Relaxed structures: Fm-3m LiBr(100) on Fddd RuAl2(001)

6 cells of LiBr(100) on 5 of RuAl2(001), with [01-1] along [010]; the film is strained by +3.5% and +1.8% in the plane and −1.5% along its normal. The learned potential PET-MAD placed the film on the substrate, for up to three pairs of terminations. DFT then relaxed up to 6 Å on each side of the interface, with the rest of the substrate held and the rest of the film rigid, and the same atoms of each slab alone.

The interface (110 Al, 42 Br, 42 Li and 55 Ru atoms), relaxed in r2SCAN+rVV10:
249
Lattice="6.8574 4.0471 0 -9.3999 8.0941 0 0 0 56" pbc="T T F"
Al -1.258 3.387 7.462
Al 3.365 3.387 7.462
Al -3.526 4.701 7.465
Al 1.097 4.701 7.465
Al 5.72 4.701 7.465
Al -8.269 7.434 7.462
Al -3.647 7.434 7.462
Al 0.976 7.434 7.462
Al -5.914 8.748 7.465
Al -1.291 8.748 7.465
Ru 1.117 2.02 7.664
Ru -5.894 6.067 7.664
Ru -1.272 6.067 7.664
Ru 3.351 6.067 7.664
Ru -3.66 10.114 7.664
Al -0.036 2.719 9.73
Al 4.587 2.719 9.73
Al -4.752 5.369 9.732
Al -0.129 5.369 9.732
Al 4.494 5.369 9.732
Al -7.048 6.766 9.73
Al -2.425 6.766 9.73
Al 2.198 6.767 9.73
Al -7.14 9.416 9.732
Al -2.517 9.416 9.732
Ru -2.391 4.043 9.809
Ru 2.232 4.043 9.809
Ru -4.779 8.09 9.809
Ru -0.156 8.09 9.809
Ru -2.545 12.137 9.809
Al -0.057 1.334 11.937
Al -2.333 2.709 11.937
Al 2.29 2.709 11.937
Al -2.446 5.381 11.937
Al 2.177 5.381 11.937
Al -4.721 6.756 11.937
Al -0.098 6.756 11.937
Al -4.834 9.428 11.937
Al -0.211 9.428 11.937
Al -2.487 10.803 11.937
Ru -0.078 4.045 11.966
Ru 4.545 4.045 11.966
Ru -7.09 8.092 11.966
Ru -2.467 8.092 11.966
Ru 2.156 8.092 11.966
Al 1.172 0.692 14.128
Ru -1.194 2.023 14.128
Ru 3.429 2.024 14.128
Al -3.56 3.356 14.128
Al 1.063 3.356 14.128
Al 5.686 3.356 14.128
Al -1.217 4.739 14.128
Al 3.406 4.739 14.128
Ru -3.583 6.071 14.128
Ru 1.04 6.071 14.128
Al -5.949 7.403 14.128
Al -1.326 7.403 14.128
Al -3.605 8.786 14.128
Al 1.018 8.786 14.128
Ru -1.348 10.118 14.128
Ru 1.117 2.024 16.321
Al -1.249 3.356 16.321
Al 3.374 3.356 16.321
Al -3.528 4.739 16.321
Al 1.095 4.739 16.321
Al 5.717 4.739 16.321
Ru -5.894 6.071 16.321
Ru -1.271 6.071 16.321
Ru 3.352 6.071 16.321
Al -8.26 7.403 16.321
Al -3.637 7.403 16.321
Al 0.986 7.403 16.321
Al -5.917 8.786 16.321
Al -1.294 8.786 16.321
Ru -3.66 10.118 16.321
Ru 0 0 18.514
Al 2.257 1.332 18.514
Al -0.023 2.715 18.514
Al 4.6 2.715 18.514
Ru -2.389 4.047 18.514
Ru 2.234 4.047 18.514
Al -4.754 5.379 18.514
Al -0.132 5.379 18.514
Al 4.492 5.379 18.514
Al -7.034 6.762 18.514
Al -2.411 6.762 18.514
Al 2.212 6.762 18.514
Ru -4.777 8.094 18.514
Ru -0.154 8.094 18.514
Al -2.52 9.426 18.514
Al -0.054 1.332 20.707
Al -2.334 2.715 20.707
Al 2.289 2.715 20.707
Ru -4.7 4.047 20.707
Ru -0.077 4.047 20.707
Ru 4.546 4.047 20.707
Al -2.443 5.379 20.707
Al 2.18 5.379 20.707
Al -4.723 6.762 20.707
Al -0.1 6.762 20.707
Ru -7.088 8.094 20.707
Ru -2.466 8.094 20.707
Al -4.831 9.426 20.707
Al -0.209 9.426 20.707
Al -2.488 10.809 20.707
Al 1.172 0.692 22.9
Ru -1.194 2.023 22.9
Ru 3.429 2.024 22.9
Al -3.56 3.356 22.9
Al 1.063 3.356 22.9
Al 5.686 3.356 22.9
Al -1.217 4.739 22.9
Al 3.406 4.739 22.9
Ru -3.583 6.071 22.9
Ru 1.04 6.071 22.9
Al -5.949 7.403 22.9
Al -1.326 7.403 22.9
Al -3.605 8.786 22.9
Al 1.018 8.786 22.9
Ru -1.348 10.118 22.9
Ru 1.113 2.03 25.094
Al -1.248 3.359 25.096
Al 3.388 3.353 25.108
Al -3.527 4.746 25.098
Al 1.098 4.735 25.091
Al 5.72 4.74 25.085
Ru -5.889 6.073 25.087
Ru -1.266 6.068 25.089
Ru 3.356 6.066 25.092
Al -8.263 7.398 25.098
Al -3.636 7.408 25.097
Al 0.998 7.399 25.084
Al -5.916 8.784 25.083
Al -1.279 8.782 25.082
Ru -3.667 10.123 25.092
Al -0.034 2.715 27.305
Ru 2.232 4.046 27.289
Ru -2.385 4.052 27.285
Ru 6.837 4.051 27.282
Al -4.754 5.393 27.309
Al -0.116 5.387 27.298
Al 4.488 5.361 27.281
Al -2.399 6.749 27.284
Al -7.032 6.756 27.297
Al 2.221 6.78 27.284
Ru -4.803 8.104 27.274
Ru -0.116 8.086 27.256
Al -7.16 9.402 27.267
Al -2.52 9.429 27.252
Al -4.819 10.775 27.352
Ru -2.431 8.13 29.342
Al 2.326 2.705 29.445
Al -0.011 1.3 29.5
Al -2.342 2.743 29.452
Ru -4.643 4.042 29.493
Ru -0.024 4.036 29.487
Ru 4.596 4.106 29.496
Al 2.153 5.397 29.496
Al -4.674 6.811 29.507
Al -0.18 6.804 29.5
Ru -7.06 8.1 29.478
Al -0.202 9.415 29.481
Al -2.523 10.796 29.487
Al -2.417 5.388 29.558
Al -4.749 9.372 29.622
Li -2.047 8.456 31.906
Br -0.151 3.08 32.243
Br 3.552 4.55 32.16
Br 1.508 8.087 32.23
Li 6.009 3.86 32.333
Br -7.511 7.659 32.258
Li 0.386 5.575 32.385
Li 2.673 2.02 32.543
Li -2.821 3.603 32.48
Li -4.839 6.849 32.607
Br -2.186 6.107 32.839
Br -4.181 9.458 32.853
Br 6.076 4.18 35.139
Br 0.694 5.505 35.146
Br 2.508 2.158 35.192
Li -0.113 2.828 35.17
Br -2.814 3.347 35.177
Li 3.357 4.781 35.209
Br -4.908 6.755 35.242
Li -7.525 7.483 35.197
Li 1.316 8.173 35.207
Br -1.329 8.876 35.224
Li -2.044 6.235 35.301
Li -3.933 9.571 35.309
Li 2.6 2.101 37.879
Br -0.109 2.776 37.879
Li -2.819 3.45 37.879
Li 6.029 4.125 37.879
Br 3.319 4.8 37.879
Li 0.61 5.474 37.879
Br -2.1 6.149 37.879
Li -4.809 6.823 37.879
Br -7.519 7.497 37.879
Br 1.329 8.172 37.879
Li -1.381 8.847 37.879
Br -4.09 9.521 37.879
Br 2.6 2.101 40.56
Li -0.109 2.776 40.56
Br -2.819 3.45 40.56
Br 6.029 4.125 40.56
Li 3.319 4.8 40.56
Br 0.61 5.474 40.56
Li -2.1 6.149 40.56
Br -4.809 6.823 40.56
Li -7.519 7.497 40.56
Li 1.329 8.172 40.56
Br -1.381 8.847 40.56
Li -4.09 9.521 40.56
Li 2.6 2.101 43.241
Br -0.109 2.776 43.241
Li -2.819 3.45 43.241
Li 6.029 4.125 43.241
Br 3.319 4.8 43.241
Li 0.61 5.474 43.241
Br -2.1 6.149 43.241
Li -4.809 6.823 43.241
Br -7.519 7.497 43.241
Br 1.329 8.172 43.241
Li -1.381 8.847 43.241
Br -4.09 9.521 43.241
Br 2.599 2.098 45.882
Br -2.82 3.447 45.882
Br 6.027 4.122 45.882
Br 0.608 5.471 45.882
Br -4.811 6.82 45.882
Br -1.382 8.843 45.882
Li -0.093 2.785 45.961
Li 3.335 4.809 45.961
Li -2.084 6.158 45.961
Li -7.503 7.507 45.961
Li 1.345 8.181 45.961
Li -4.074 9.53 45.961
Li 2.604 2.105 48.421
Li -2.814 3.454 48.421
Li 6.033 4.129 48.421
Li 0.614 5.478 48.421
Li -4.805 6.827 48.421
Li -1.376 8.85 48.421
Br -0.107 2.774 48.639
Br 3.321 4.797 48.639
Br -2.098 6.146 48.639
Br -7.517 7.495 48.639
Br 1.331 8.17 48.639
Br -4.088 9.519 48.639

The strained slab of Fm-3m LiBr(100) alone (42 Br and 42 Li atoms), relaxed in r2SCAN+rVV10:
84
Lattice="6.8574 4.0471 0 -9.3999 8.0941 0 0 0 30.24" pbc="T T F"
Br -0.127 2.767 7.042
Br 3.302 4.791 7.042
Br -2.117 6.14 7.042
Br -7.537 7.489 7.042
Br 1.311 8.163 7.042
Br -4.108 9.512 7.042
Li 2.583 2.095 7.26
Li -2.836 3.443 7.26
Li 6.012 4.118 7.26
Li 0.593 5.467 7.26
Li -4.827 6.816 7.26
Li -1.398 8.84 7.26
Li -0.126 2.77 9.72
Li 3.302 4.793 9.72
Li -2.117 6.142 9.72
Li -7.536 7.491 9.72
Li 1.312 8.166 9.72
Li -4.107 9.515 9.72
Br 2.582 2.093 9.799
Br -2.837 3.442 9.799
Br 6.011 4.117 9.799
Br 0.592 5.466 9.799
Br -4.827 6.815 9.799
Br -1.399 8.838 9.799
Li 2.581 2.095 12.439
Br -0.128 2.769 12.439
Li -2.838 3.444 12.439
Li 6.01 4.119 12.439
Br 3.3 4.793 12.439
Li 0.591 5.468 12.439
Br -2.119 6.142 12.439
Li -4.828 6.816 12.439
Br -7.538 7.491 12.439
Br 1.31 8.166 12.439
Li -1.4 8.84 12.439
Br -4.109 9.515 12.439
Br 2.581 2.095 15.12
Li -0.128 2.769 15.12
Br -2.838 3.444 15.12
Br 6.01 4.119 15.12
Li 3.3 4.793 15.12
Br 0.591 5.468 15.12
Li -2.119 6.142 15.12
Br -4.828 6.816 15.12
Li -7.538 7.491 15.12
Li 1.31 8.166 15.12
Br -1.4 8.84 15.12
Li -4.109 9.515 15.12
Li 2.581 2.095 17.801
Br -0.128 2.769 17.801
Li -2.838 3.444 17.801
Li 6.01 4.119 17.801
Br 3.3 4.793 17.801
Li 0.591 5.468 17.801
Br -2.119 6.142 17.801
Li -4.828 6.816 17.801
Br -7.538 7.491 17.801
Br 1.31 8.166 17.801
Li -1.4 8.84 17.801
Br -4.109 9.515 17.801
Br 2.58 2.092 20.442
Br -2.839 3.441 20.442
Br 6.009 4.115 20.442
Br 0.59 5.464 20.442
Br -4.83 6.813 20.442
Br -1.401 8.837 20.442
Li -0.112 2.779 20.52
Li 3.316 4.802 20.52
Li -2.103 6.151 20.52
Li -7.522 7.5 20.52
Li 1.326 8.175 20.52
Li -4.093 9.524 20.52
Li 2.586 2.099 22.98
Li -2.833 3.447 22.98
Li 6.014 4.122 22.98
Li 0.595 5.471 22.98
Li -4.824 6.82 22.98
Li -1.395 8.844 22.98
Br -0.126 2.767 23.198
Br 3.302 4.791 23.198
Br -2.117 6.14 23.198
Br -7.536 7.489 23.198
Br 1.312 8.163 23.198
Br -4.107 9.512 23.198
